Relaxed structures: amorphous SiO2/HfO2 with an oxide layer of 75% W and 25% Cs

Each slab has the added oxide between SiO2 below and HfO2 above. Learned potentials melted, quenched and relaxed it. DFT then relaxed only its middle, for up to 12 steps.

A slab (Cs2Hf24O115Si24W6), relaxed in r2SCAN:
171
Lattice="10.5 0 0 0 10.5 0 0 0 31" pbc="T T F"
O 4.976 3.59 5.437
O 7.311 4.863 5.488
O 5.118 6.359 5.497
O 6.064 8.851 5.549
O 5.819 0.955 5.638
O 8.697 2.614 5.743
O 8.28 0.032 5.769
O 0.345 1.408 5.815
O 3.318 1.573 5.915
Si 5.746 4.946 5.953
Si 4.845 2.131 6.189
O 9.864 5.05 6.246
Si 5.002 7.804 6.227
O 3.46 8.271 6.152
Si 6.719 10.214 6.174
Si 9.296 1.217 6.319
Si 8.514 4.124 6.301
Si 1.825 1.175 6.493
O 1.703 10.051 6.498
O 1.164 7.209 6.704
Si 2.095 8.552 6.979
Si 0.31 5.913 7.278
O 5.679 4.941 7.586
O 5.481 2.404 7.699
O 1.847 2.175 7.781
O 7.958 3.794 7.797
O 5.318 7.782 7.827
O 6.62 9.999 7.811
O 9.252 0.925 7.948
O 1.253 4.799 8.01
Si 6.4 3.652 8.27
O 9.771 6.56 8.303
O 2.117 8.838 8.577
Si 1.799 3.466 8.759
Si 5.643 9.071 8.76
O 8.858 8.914 8.977
O 4.357 10.012 9.078
Si 8.909 0.026 9.272
O 3.236 3.892 9.452
Si 9.4 7.486 9.54
Si 2.887 9.722 9.711
O 6.544 3.645 9.845
O 0.898 2.89 10
O 7.589 0.535 10.113
O 6.054 8.444 10.195
O 2.392 0.671 10.284
O 8.276 6.642 10.337
O 10.113 0.156 10.358
O 0.166 7.651 10.548
O 2.853 8.649 10.895
Si 3.486 4.262 11.04
Si 1.68 1.929 11.078
O 3.08 5.838 11.205
Si 6.468 3.728 11.442
Si 7.252 0.725 11.714
O 4.952 4.203 11.704
O 2.69 3.022 11.793
Si 3.086 7.352 11.819
Si 5.937 8.467 11.829
Si 8.094 6.359 11.92
Si 10.126 0.184 11.996
O 6.687 2.22 12
O 7.496 4.839 12.079
Si 0.219 7.694 12.181
O 6.212 10.047 12.194
O 0.767 1.317 12.274
O 7.076 7.501 12.444
O 4.554 7.779 12.412
O 8.657 0.603 12.513
O 10.488 9.238 12.604
O 9.54 6.649 12.654
O 1.716 7.306 12.739
O 0.059 4.199 14.855
Cs 2.577 2.471 15.032
O 4.452 5.132 14.984
O 8.619 8.741 14.974
O 6.807 6.499 15.35
O 6.183 3.073 15.526
O 0.296 0.354 15.57
W 5.929 4.861 15.857
O 3.757 0.032 15.964
Cs 2.222 7.174 15.986
W 8.213 7.507 16.084
O 9.65 6.394 16.211
W 9.861 4.367 16.419
O 7.946 4.447 16.566
O 8.294 0.504 16.852
O 9.537 2.59 16.851
W 10.111 0.356 17.149
Hf 7.377 2.293 17.077
O 5.474 4.976 17.542
O 0.696 4.736 17.563
O 7.806 8.247 17.603
W 4.174 10.14 17.604
O 5.721 1.229 17.654
O 5.367 8.827 17.656
O 0.02 9.174 17.737
O 1.031 1.366 17.97
O 2.755 9.173 18.146
O 7.314 3.016 19.01
O 4.083 0.492 19.345
O 9.574 0.635 19.287
O 2.089 6.689 19.262
O 7.344 6.551 19.369
O 10.098 6.705 19.41
O 1.985 3.176 19.472
O 10.088 3.241 19.547
O 4.854 6.691 19.451
Hf 6.257 8.262 19.527
Hf 0.909 8.368 19.503
O 4.805 3.302 19.553
O 6.909 10.227 19.617
Hf 0.858 5.033 19.701
Hf 6.004 4.988 19.688
Hf 5.931 1.52 19.763
W 0.807 1.675 19.845
O 1.381 10.373 19.992
Hf 8.646 3.207 20.95
Hf 8.729 6.704 20.884
Hf 3.456 6.785 20.879
Hf 8.555 10.287 20.886
Hf 3.431 3.303 20.989
Hf 3.211 10.259 21.041
O 7.523 4.846 21.081
O 2.315 5.045 21.149
O 2.277 8.428 21.115
O 7.596 8.404 21.097
O 7.492 1.581 21.217
O 10.065 8.636 21.152
O 4.809 8.663 21.166
O 2.179 1.638 21.285
O 10.117 1.564 21.429
O 10.085 5.032 21.383
O 4.837 5.054 21.406
O 4.744 1.515 21.462
O 8.939 3.296 23.049
O 3.691 6.793 23.045
O 8.938 6.798 23.045
O 3.688 10.309 23.042
O 8.937 10.308 23.041
O 3.688 3.3 23.05
O 0.964 3.298 23.248
O 6.214 3.295 23.239
O 0.961 6.795 23.242
O 6.212 6.791 23.246
O 0.961 10.299 23.238
O 6.211 10.294 23.242
Hf 5.095 1.545 23.531
Hf 10.345 1.548 23.533
Hf 5.096 5.041 23.536
Hf 10.347 5.045 23.537
Hf 5.101 8.543 23.532
Hf 10.348 8.548 23.529
Hf 2.432 3.296 24.636
Hf 7.679 3.292 24.631
Hf 2.433 6.795 24.628
Hf 7.683 6.792 24.63
Hf 2.432 10.3 24.626
Hf 7.684 10.297 24.628
O 3.721 1.548 25.004
O 8.97 1.544 25.006
O 3.723 5.047 25.008
O 8.971 5.047 25.005
O 3.725 8.549 24.998
O 8.975 8.549 24.998
O 1.279 1.545 25.06
O 6.528 1.545 25.057
O 1.283 5.049 25.062
O 6.531 5.04 25.061
O 1.286 8.548 25.051
O 6.536 8.543 25.057

A slab (Cs2Hf24O115Si24W6), relaxed in r2SCAN:
171
Lattice="10.5 0 0 0 10.5 0 0 0 32" pbc="T T F"
O 4.485 0.013 5.411
O 4.401 7.62 5.474
O 4.502 2.638 5.958
Si 3.951 9.093 6.01
O 2.312 8.982 6.051
O 3.802 5.15 6.153
Si 5.057 1.201 6.408
O 6.688 1.162 6.573
O 2.048 3.235 6.786
Si 3.596 3.694 6.802
Si 4.222 6.594 6.755
O 0.42 6.954 7.188
Si 1.615 8.083 7.261
O 10.227 4.294 7.411
O 8.996 0.065 7.46
O 5.656 6.439 7.497
O 4.698 9.013 7.474
O 8.428 6.353 7.687
O 2.917 7.122 7.669
Si 7.608 0.792 7.889
O 4.47 0.941 7.926
Si 0.862 3.185 7.886
Si 9.959 5.845 7.927
O 0.477 1.61 8.069
O 0.916 9.347 8.062
Si 10.395 0.1 8.322
O 4.059 3.789 8.349
Si 6.963 6.134 8.389
Si 5.059 10.08 8.622
O 6.933 4.547 8.68
O 8.03 2.126 8.761
O 6.671 10.283 8.788
O 1.39 3.783 9.312
O 10.184 5.777 9.535
Si 7.177 3.241 9.585
O 6.865 7.175 9.618
Si 4.263 3.151 9.841
O 5.764 2.526 9.892
O 4.36 9.561 9.93
O 10.005 10.391 9.883
Si 0.838 4.941 10.326
O 3.362 1.925 10.462
O 1.931 6.058 10.749
O 7.809 3.692 11.005
O 4.227 4.339 10.972
Si 7.272 7.62 11.12
O 0.776 8.412 11.159
O 8.592 8.554 11.164
Si 9.981 9.39 11.158
Si 4.542 9.121 11.469
O 0.247 4.164 11.599
Si 1.904 7.382 11.706
O 6.01 8.473 11.729
O 3.369 8.065 11.754
O 7.574 6.223 11.86
Si 3.415 1.367 12.009
O 4.355 0.047 12.236
Si 7.53 4.68 12.292
O 1.921 0.996 12.461
O 10.02 10.352 12.455
Si 4.448 4.126 12.586
O 4.084 2.558 12.902
O 6.047 4.335 12.905
Si 10.313 3.836 13.127
O 1.552 6.903 13.197
Si 0.552 0.778 13.307
O 8.755 4.315 13.306
O 10.34 2.244 13.452
O 3.47 5.069 13.453
Cs 7.156 1.031 13.624
O 0.903 4.544 14.085
Si 2.091 5.691 14.145
O 7.357 6.822 14.464
O 0.854 0.076 14.715
O 5.038 10.185 15.27
O 8.871 10.033 15.405
O 2.354 6.176 15.626
W 6.893 6.317 16.027
O 6.938 4.467 16.126
O 0.357 8.012 16.188
W 10.383 9.732 16.214
O 5.952 2.064 16.43
O 5.305 7.071 16.392
Cs 1.49 2.961 16.75
W 5.17 0.364 16.837
O 8.57 2.186 16.973
O 0.2 5.461 17.036
O 8.156 6.84 17.157
O 1.03 0.184 17.285
O 3.594 1.127 17.304
W 1.419 6.645 17.38
W 7.22 3.104 17.455
O 2.654 8.265 17.62
O 6.92 10.446 17.567
O 9.363 9.643 17.924
O 4.638 9.457 17.999
O 2.918 5.774 18.204
Hf 4.482 7.319 18.319
Hf 2.607 10.183 18.497
O 8.216 4.352 18.63
O 5.787 5.646 18.747
O 6.622 8.117 18.76
W 7.811 9.497 18.869
O 6.35 2.634 18.985
O 0.738 7.113 18.999
Hf 7.916 6.351 19.269
O 9.601 1.863 19.405
O 1.084 4.214 19.52
O 1.886 1.524 19.57
O 8.799 8.184 19.925
O 1.307 9.489 19.946
O 3.917 3.615 19.977
Hf 9.801 3.781 20.058
O 3.531 7.298 20.208
O 3.845 0.101 20.253
O 7.466 0.068 20.283
Hf 5.824 4.171 20.388
Hf 2.521 5.249 20.368
O 9.412 5.748 20.443
Hf 0.259 0.847 20.585
O 6.907 5.871 20.942
Hf 0.176 7.879 20.885
Hf 3.266 1.947 20.964
O 5.54 8.639 21.061
Hf 3.461 8.957 21.449
O 1.198 6.158 21.63
O 10.284 2.637 21.71
O 6.82 3.139 21.821
O 4.564 5.259 21.847
O 10.016 9.951 21.838
O 2.271 3.718 21.99
Hf 6.459 10.152 22.02
Hf 5.85 6.964 22.197
O 1.956 1.032 22.317
O 1.708 8.552 22.298
O 4.51 2.385 22.63
O 7.217 8.562 22.815
O 4.556 10.324 22.761
O 9.826 7.618 22.853
O 4.212 7.762 23.122
Hf 0.907 2.598 23.374
Hf 3.615 4.293 23.464
Hf 6.296 2.65 23.729
Hf 0.597 6.18 23.701
Hf 0.431 9.518 23.675
O 6.891 6.297 23.791
O 7.124 0.503 23.879
O 2.579 5.873 24.023
Hf 3.483 0.782 24.259
O 0.173 4.207 24.305
Hf 8.345 7.825 24.34
O 0.131 1.039 24.401
O 2.73 2.71 24.431
O 5.364 4.334 24.533
O 8.152 2.913 24.596
O 2.197 9.837 24.562
O 1.111 7.748 24.81
Hf 3.202 7.906 24.814
O 9.409 6.247 25.046
O 9.287 9.504 24.957
O 5.199 1.524 25.082
Hf 8.921 1.163 25.517
O 4.319 9.638 25.514
Hf 6.239 10.089 25.496
Hf 6.006 6.047 25.556
Hf 9.045 4.29 25.731
O 6.804 8.118 25.666
O 4.252 6.779 26.058
O 7.391 5.048 26.53
O 9.643 2.634 26.635
O 7.479 0.471 26.686

A slab (Cs2Hf24O115Si24W6), relaxed in r2SCAN:
171
Lattice="10.5 0 0 0 10.5 0 0 0 31" pbc="T T F"
O 0.985 2.749 5.327
O 1.237 5.369 5.454
O 4.037 5.784 5.525
O 2.121 0.061 5.701
O 10.129 0.573 5.702
O 2.299 7.861 5.679
O 9.185 4.072 5.91
Si 1.067 1.28 6.036
Si 0.334 4.105 6.024
O 6.572 4.59 6.013
Si 2.515 6.272 6.002
O 8.583 8.67 6.006
O 7.373 2.01 6.089
O 6.233 7.219 6.073
Si 5.492 5.781 6.339
Si 7.741 3.559 6.541
O 6.373 9.893 6.546
Si 1.964 9.177 6.576
Si 9.562 9.841 6.614
Si 7.108 8.425 6.705
Si 7.122 0.737 7.104
O 0.416 9.106 7.126
O 8.574 0.166 7.631
O 1.441 1.63 7.605
O 0.587 4.054 7.625
O 2.531 6.176 7.619
O 5.068 5.57 7.899
O 2.905 9.26 7.902
O 7.752 3.458 8.196
O 3.155 3.699 8.169
Si 1.657 3.068 8.341
O 7.347 8.009 8.265
O 6.284 1.317 8.361
Si 3.575 5.255 8.454
Si 6.887 2.562 9.411
Si 2.572 9.478 9.451
Si 7.869 7.933 9.799
O 1.076 10.031 9.756
O 1.21 3.126 9.87
O 9.207 8.843 9.893
O 3.539 5.338 10.066
O 2.656 7.999 10.09
O 8.065 1.677 10.222
O 8.238 6.418 10.221
O 3.62 10.431 10.24
O 7.001 4.043 10.341
O 0.913 5.991 10.292
O 5.434 2.359 10.382
Si 0.669 4.418 10.691
Si 10.412 9.485 10.732
O 9.613 4.245 10.845
Si 8.152 4.967 10.893
O 6.846 8.443 10.959
Si 1.672 7.213 11.077
O 9.887 0.241 11.618
Si 8.495 1.111 11.637
Si 3.129 5.061 11.606
O 0.567 8.268 11.656
Si 3.869 0.067 11.826
Si 5.061 2.775 11.877
O 1.721 4.25 11.95
O 2.7 6.537 12.176
O 7.372 0.163 12.291
O 4.016 1.591 12.35
O 4.301 4.199 12.26
Si 6.607 9.247 12.355
O 5.013 9.59 12.392
O 7.889 4.948 12.526
O 2.502 10.018 12.604
O 8.754 2.341 12.707
O 6.238 2.827 12.995
Si 7.689 3.485 13.199
O 7.023 8.516 13.738
Cs 0.811 2.403 14.075
W 2.283 9.399 14.348
O 2.254 7.703 14.642
O 7.98 3.727 14.771
O 0.818 10.052 14.979
O 3.661 10.128 15.28
O 8.002 6.431 15.587
Hf 7.349 8.407 15.733
Cs 3.484 5.357 15.785
O 8.059 10.366 15.826
O 10.189 4.305 16.234
W 7.86 4.782 16.316
O 5.482 8.709 16.271
O 6.192 4.792 16.668
W 4.563 10.189 17.032
O 5.866 0.804 17.077
O 10.229 1.125 17.106
W 8.415 0.994 17.203
O 7.967 2.71 17.16
O 3.092 0.807 17.39
O 7.931 8.289 17.708
O 1.03 6.199 17.798
W 0.039 4.798 17.917
O 8.65 5.229 17.974
Hf 1.344 1.131 18.322
O 1.248 3.375 18.324
O 4.354 3.617 18.304
O 4.46 9.309 18.636
O 8.101 0.265 18.762
O 1.262 9.784 18.891
Hf 8.027 8.472 19.617
O 0.058 1.698 19.942
O 5.648 1.765 19.89
W 4.482 3.184 19.936
O 10.211 4.64 19.876
O 2.782 1.914 20.021
O 6.373 7.15 20.025
O 9.735 7.253 19.989
O 2.764 7.593 20.285
Hf 4.764 8.396 20.405
Hf 0.802 8.557 20.353
Hf 1.161 3.412 20.546
O 2.992 4.409 20.605
O 5.536 4.424 20.707
O 6.561 9.569 20.671
O 9.449 9.604 20.687
Hf 6.178 0.791 21.575
Hf 9.891 0.773 21.579
Hf 9.703 5.892 21.583
O 4.292 9.957 21.598
O 8.117 4.737 21.684
Hf 6.57 5.922 21.676
Hf 2.628 6.116 21.693
O 1.227 10.044 21.69
Hf 2.806 0.761 21.751
O 8.022 1.528 21.997
O 0.97 4.836 21.998
O 4.572 6.99 22.068
O 0.969 7.318 22.116
O 8.079 7.274 22.139
O 4.49 2.044 22.154
O 1.09 2.094 22.183
O 2.782 0.821 23.784
O 6.291 0.825 23.782
O 9.792 0.824 23.777
O 2.78 6.073 23.785
O 6.289 6.078 23.782
O 9.786 6.077 23.788
O 2.784 3.345 23.984
O 6.287 3.349 23.974
O 9.786 3.352 23.975
O 2.794 8.598 23.98
O 6.294 8.601 23.972
O 9.797 8.599 23.98
Hf 1.033 2.231 24.267
Hf 4.537 2.234 24.269
Hf 8.039 2.233 24.263
Hf 1.043 7.482 24.274
Hf 4.543 7.485 24.267
Hf 8.043 7.484 24.268
Hf 2.785 4.817 25.369
Hf 6.288 4.819 25.363
Hf 9.786 4.817 25.369
Hf 2.795 10.067 25.369
Hf 6.296 10.067 25.364
Hf 9.796 10.07 25.365
O 1.038 0.856 25.738
O 4.54 0.858 25.737
O 8.048 0.858 25.732
O 1.037 6.106 25.746
O 4.536 6.109 25.735
O 8.034 6.11 25.741
O 1.031 3.665 25.796
O 4.539 3.669 25.794
O 8.035 3.668 25.791
O 1.048 8.914 25.801
O 4.55 8.917 25.796
O 8.043 8.918 25.793

A slab (Cs2Hf24O115Si24W6), relaxed in r2SCAN:
171
Lattice="10.5 0 0 0 10.5 0 0 0 31" pbc="T T F"
O 5.09 1.649 5.413
O 2.459 2.173 5.429
O 3.092 10.142 5.396
O 7.808 2.2 5.678
O 2.63 7.328 5.703
Si 3.602 1.123 5.899
O 6.095 4.151 5.94
O 10.441 2.784 5.993
Si 6.279 2.517 6.13
O 2.141 4.635 6.087
O 0.182 6.115 6.149
O 9.418 0.23 6.157
Si 3.26 8.761 6.246
Si 1.507 3.139 6.325
Si 9.194 1.832 6.455
Si 1.749 6.162 6.479
O 4.846 8.746 6.47
O 8.343 5.433 6.586
O 9.32 8.074 6.713
Si 6.777 5.261 6.93
O 6.265 6.781 6.885
O 7.219 9.412 7.008
Si 9.443 6.507 7.085
Si 8.832 9.543 7.109
Si 6.088 8.315 7.376
O 3.617 1.126 7.529
O 6.202 2.205 7.729
O 2.619 8.9 7.724
O 1.699 2.822 7.92
O 8.988 1.961 8.079
O 1.749 6.509 8.086
O 6.53 4.688 8.43
Si 3.077 2.262 8.556
O 9.324 9.931 8.608
O 4.138 3.494 8.657
O 9.465 6.393 8.716
Si 5.746 3.326 8.807
Si 2.61 7.685 8.798
O 5.972 8.357 9.008
O 3.969 6.852 9.112
Si 9.304 0.907 9.28
O 3.057 1.604 10.002
Si 5.149 7.382 10.031
O 0.18 1.29 10.056
O 2.003 8.324 10.125
O 6.224 2.916 10.288
Si 9.248 6.793 10.285
O 8.163 0.805 10.429
O 8.233 8.071 10.572
O 6.007 6.183 10.654
O 8.528 5.512 11.008
O 0.043 7.172 11.175
O 4.325 8.022 11.26
Si 1.162 8.314 11.503
Si 0.512 0.926 11.622
Si 3.338 1.534 11.584
O 0.585 9.815 11.679
Si 7.104 5.744 11.75
O 3.872 0.054 11.893
Si 6.055 2.901 11.9
Si 8.275 0.799 12.046
Si 7.598 8.541 12.002
O 6.209 9.371 12.004
O 4.472 2.572 12.104
O 1.836 1.658 12.188
Si 4.626 9.209 12.287
O 6.588 4.369 12.446
O 9.71 1.458 12.472
O 7.041 1.745 12.539
O 8.451 9.768 12.648
O 7.324 7.074 12.752
O 1.945 7.982 12.878
O 4.246 8.851 13.812
O 2.873 3.483 14.194
O 1.375 9.982 14.644
O 5.556 2.917 14.715
W 2.463 8.67 14.65
Cs 8.552 2.954 15.034
W 3.965 3.01 15.419
O 1.789 7.322 15.611
Cs 6.333 8.104 15.714
O 3.379 1.386 16.009
O 8.438 10.196 15.953
O 3.369 9.132 16.339
O 3.867 4.376 16.664
O 0.162 8.75 17.145
O 10.402 1.388 17.168
W 9.634 10.235 17.209
O 7.441 6.072 17.287
O 9.523 4.303 17.519
Hf 3.924 0.444 17.706
Hf 2.074 7.995 17.673
O 5.364 1.988 17.816
O 3.679 6.597 17.907
O 5.548 9.768 18.021
O 1.882 3.414 18.13
W 3.09 4.909 18.313
O 1.396 5.978 18.257
O 2.163 10.086 18.371
W 8.555 5.503 18.461
Hf 0.023 2.823 18.704
O 8.804 10.173 18.765
O 8.431 2.254 19.141
Hf 6.372 2.643 19.332
O 4.628 4.242 19.267
O 9.333 6.893 19.321
O 7.505 4.632 19.699
O 1.484 8.079 19.692
O 4.011 0.697 19.802
O 4.296 8.35 19.795
W 5.771 9.484 19.821
O 7.077 8.288 19.957
O 6.67 0.7 20.083
O 0.269 1.348 20.102
O 10.223 4.393 20.088
O 2.541 4.887 20.197
Hf 1.372 10.044 20.274
Hf 0.984 6.229 20.364
Hf 8.753 0.835 20.731
O 10.068 9.489 20.933
O 5.443 2.759 21.188
Hf 4.137 4.34 21.363
Hf 8.669 8.011 21.382
Hf 8.796 4.662 21.543
O 4.889 6.145 21.596
Hf 4.286 1.12 21.732
O 10.031 6.413 21.729
Hf 4.032 7.835 21.741
O 5.175 9.684 21.659
O 8.285 2.696 21.784
O 2.567 9.898 21.839
O 2.972 2.697 21.926
O 7.595 6.258 21.903
O 2.309 6.677 21.878
O 7.859 9.807 21.93
O 0.694 1.048 23.498
O 5.944 1.042 23.509
O 0.69 4.543 23.498
O 5.939 4.537 23.512
O 0.692 8.045 23.5
O 5.941 8.033 23.511
O 3.224 1.042 23.694
O 8.472 1.04 23.703
O 3.219 4.546 23.696
O 8.466 4.537 23.711
O 3.221 8.045 23.695
O 8.47 8.04 23.706
Hf 2.106 2.793 23.977
Hf 7.355 2.788 23.998
Hf 2.105 6.295 23.979
Hf 7.355 6.289 23.998
Hf 2.106 9.794 23.98
Hf 7.358 9.79 23.993
Hf 4.69 1.041 25.09
Hf 9.947 1.041 25.088
Hf 4.688 4.542 25.092
Hf 9.947 4.539 25.09
Hf 4.688 8.041 25.092
Hf 9.945 8.041 25.09
O 0.742 2.794 25.455
O 3.543 2.793 25.506
O 5.985 2.788 25.47
O 8.8 2.788 25.523
O 0.741 6.292 25.456
O 3.543 6.295 25.511
O 5.986 6.286 25.47
O 8.801 6.292 25.52
O 0.74 9.796 25.454
O 3.542 9.792 25.514
O 5.984 9.79 25.461
O 8.799 9.792 25.52

A slab (Cs2Hf24O115Si24W6), relaxed in r2SCAN:
171
Lattice="10.5 0 0 0 10.5 0 0 0 31" pbc="T T F"
O 4.387 8.602 5.407
O 2.157 7.042 5.547
O 7.006 9.18 5.572
O 1.742 9.541 5.625
O 4.971 0.527 5.817
O 9.665 8.575 5.835
Si 2.89 8.423 5.983
Si 5.517 9.542 6.124
O 10.315 5.756 6.227
O 5.868 2.868 6.262
O 2.182 4.626 6.287
O 7.888 6.806 6.331
O 10.125 0.453 6.355
O 8.047 4.34 6.431
Si 8.16 8.385 6.406
Si 0.329 9.527 6.445
Si 1.388 6 6.524
O 3.144 2.26 6.57
Si 4.702 1.822 6.729
O 0.4 2.81 6.745
Si 8.85 5.644 6.896
Si 1.938 3.24 7.05
Si 7.188 3.207 7.153
Si 9.874 1.693 7.327
O 8.286 2.009 7.309
O 3.113 8.473 7.6
O 5.635 9.435 7.737
O 8.072 8.752 8
O 0.643 9.047 7.983
O 1.496 6.551 8.056
O 4.987 1.571 8.321
O 8.966 5.626 8.519
Si 1.843 8.073 8.524
O 1.97 3.516 8.635
O 6.578 3.609 8.623
O 10.328 1.296 8.811
Si 6.776 9.222 8.864
Si 5.44 2.714 9.383
O 7.219 0.016 9.733
O 4.131 3.471 9.904
O 6.222 8.093 9.863
Si 2.545 3.231 10.096
Si 9.249 5.903 10.068
O 2.19 8.2 10.068
O 0.342 5.786 10.326
Si 0.275 1.273 10.386
O 1.815 1.829 10.516
O 5.933 2.035 10.743
O 8.787 7.308 10.756
O 8.559 4.765 11.011
Si 6.524 0.591 11.089
O 9.692 2.246 11.141
O 2.245 4.289 11.268
O 0.194 10.389 11.268
Si 5.681 8.343 11.37
O 4.353 7.448 11.504
Si 2.795 7.914 11.548
O 5.465 9.96 11.554
Si 1.171 5.411 11.659
O 7.573 0.952 12.243
O 1.925 6.72 12.212
Si 8.382 7.575 12.33
O 6.81 7.909 12.425
O 2.824 9.265 12.378
Si 8.835 1.924 12.487
Si 9.028 4.765 12.578
O 0.148 4.764 12.737
O 9.272 8.812 12.855
Si 10.307 10.06 12.855
O 8.469 3.357 13.194
O 8.55 6.188 13.189
O 9.729 0.985 13.446
O 3.58 1.058 13.623
O 0.97 9.765 13.912
W 2.855 10.086 14.125
Cs 4.482 4.121 14.152
O 4.046 8.96 14.838
O 2.837 6.571 15.221
O 5.545 6.804 15.677
O 2.375 0.197 15.899
Cs 9.766 2.365 16.197
W 4.007 7.327 16.231
O 2.454 4.015 16.315
O 9.119 9.872 16.567
O 5.274 3.625 16.963
O 7.797 4.659 17.215
O 3.627 8.93 17.34
W 2.762 0.01 17.724
O 3.821 6.309 17.811
W 2.109 4.503 17.936
O 3.908 1.311 18.021
O 1.02 5.905 18.037
O 7.456 2.13 18.126
W 6.591 3.765 18.061
O 7.963 7.834 18.141
W 9.255 9.081 18.087
O 1.074 0.575 18.185
O 0.388 8.352 18.182
O 1.005 3.237 18.518
O 3.237 4.512 19.445
O 9.115 10.493 19.4
O 6.182 5.173 19.455
O 2.983 10.062 19.615
O 9.352 5.497 19.797
O 5.971 0.104 19.877
Hf 0.587 1.557 19.934
O 5.854 2.708 19.9
Hf 4.244 6.488 19.901
Hf 0.514 6.785 19.866
O 5.856 7.727 19.934
O 9.36 2.59 20.022
O 2.474 7.441 20.018
Hf 7.581 1.407 20.116
Hf 7.688 6.712 20.1
O 9.376 7.992 20.118
Hf 4.276 1.242 20.253
O 2.461 2.155 20.282
O 0.932 5.172 21.138
O 0.701 10.451 21.186
Hf 9.493 4.125 21.346
Hf 2.518 3.873 21.397
Hf 2.517 9.061 21.368
Hf 5.925 9.22 21.402
Hf 5.973 4.069 21.45
O 4.265 5.229 21.518
Hf 9.472 9.404 21.497
O 7.658 5.232 21.599
O 7.765 10.466 21.63
O 7.615 2.674 21.823
O 4.207 7.9 21.828
O 7.623 7.913 21.841
O 0.712 7.956 21.838
O 4.186 10.415 21.754
O 4.299 2.665 21.881
O 0.65 2.762 21.851
O 2.453 3.829 23.517
O 5.955 3.825 23.517
O 9.453 3.828 23.516
O 2.46 9.074 23.512
O 5.955 9.077 23.515
O 9.461 9.079 23.512
O 2.456 1.3 23.703
O 5.952 1.3 23.708
O 9.454 1.303 23.71
O 2.454 6.549 23.713
O 5.958 6.547 23.705
O 9.45 6.551 23.711
Hf 0.705 2.418 23.996
Hf 4.203 2.42 23.998
Hf 7.702 2.417 23.998
Hf 0.703 7.665 23.995
Hf 4.207 7.665 23.997
Hf 7.703 7.667 23.996
Hf 2.451 5.079 25.103
Hf 5.954 5.081 25.1
Hf 9.449 5.08 25.101
Hf 2.457 10.33 25.094
Hf 5.953 10.332 25.099
Hf 9.456 10.33 25.096
O 0.708 0.976 25.519
O 4.202 0.981 25.526
O 7.702 0.98 25.525
O 0.701 3.784 25.472
O 4.201 3.787 25.473
O 7.702 3.788 25.471
O 0.698 6.226 25.525
O 4.207 6.229 25.524
O 7.7 6.232 25.531
O 0.708 9.034 25.467
O 4.208 9.037 25.469
O 7.708 9.04 25.464
